Relaxed crystal structures

ScZr3O (Pm-3m), relaxed in r2SCAN:
{"group": "Pm-3m", "cell": {"a": 4.55}, "sites": [["Sc", "1a", 0, 0, 0], ["Zr", "3c", 0, 0.5, 0.5], ["O", "1b", 0.5, 0.5, 0.5]]}

Zr3O (P6322), relaxed in r2SCAN:
{"group": "P6_322", "cell": {"a": 5.65, "c": 5.197}, "sites": [["Zr", "6g", 0.3399, 0, 0], ["O", "2c", "1/3", "2/3", 0.25]]}

Zr2O (P-31m), no spin, relaxed in r2SCAN:
{"group": "P-31m", "cell": {"a": 5.629, "c": 5.21}, "sites": [["Zr", "6k", 0.3331, 0, 0.2466], ["O", "1a", 0, 0, 0], ["O", "2d", "1/3", "2/3", 0.5]]}

ScZr (P-6m2), relaxed in r2SCAN:
{"group": "P-6m2", "cell": {"a": 3.274, "c": 5.161}, "sites": [["Sc", "1a", 0, 0, 0], ["Zr", "1d", "1/3", "2/3", 0.5]]}

ScZr (P-6m2), relaxed in PBEsol:
{"group": "P-6m2", "cell": {"a": 3.224, "c": 5.075}, "sites": [["Sc", "1a", 0, 0, 0], ["Zr", "1d", "1/3", "2/3", 0.5]]}

ScZr7 (Immm), relaxed in r2SCAN:
{"group": "Immm", "cell": {"a": 3.17, "b": 9.91, "c": 11.972}, "sites": [["Sc", "2a", 0, 0, 0], ["Zr", "2d", 0.5, 0, 0.5], ["Zr", "4j", 0.5, 0, 0.2465], ["Zr", "8l", 0, 0.2355, 0.3706]]}

Sc2Zr (C2/m), relaxed in r2SCAN:
{"group": "C2/m", "cell": {"a": 11.899, "b": 3.29, "c": 7.644, "beta": 103.48}, "sites": [["Sc", "4i", 0.134, 0, 0.0297], ["Sc", "4i", 0.1922, 0, 0.6378], ["Zr", "4i", 0.4783, 0, 0.6921]]}

Sc3Zr2 (C2/m), relaxed in r2SCAN:
{"group": "C2/m", "cell": {"a": 15.475, "b": 3.204, "c": 10.317, "beta": 108.88}, "sites": [["Sc", "4i", 0.0614, 0, 0.1608], ["Sc", "4i", 0.2457, 0, 0.7473], ["Sc", "4i", 0.3579, 0, 0.0678], ["Zr", "4i", 0.0478, 0, 0.6422], ["Zr", "4i", 0.35, 0, 0.5356]]}
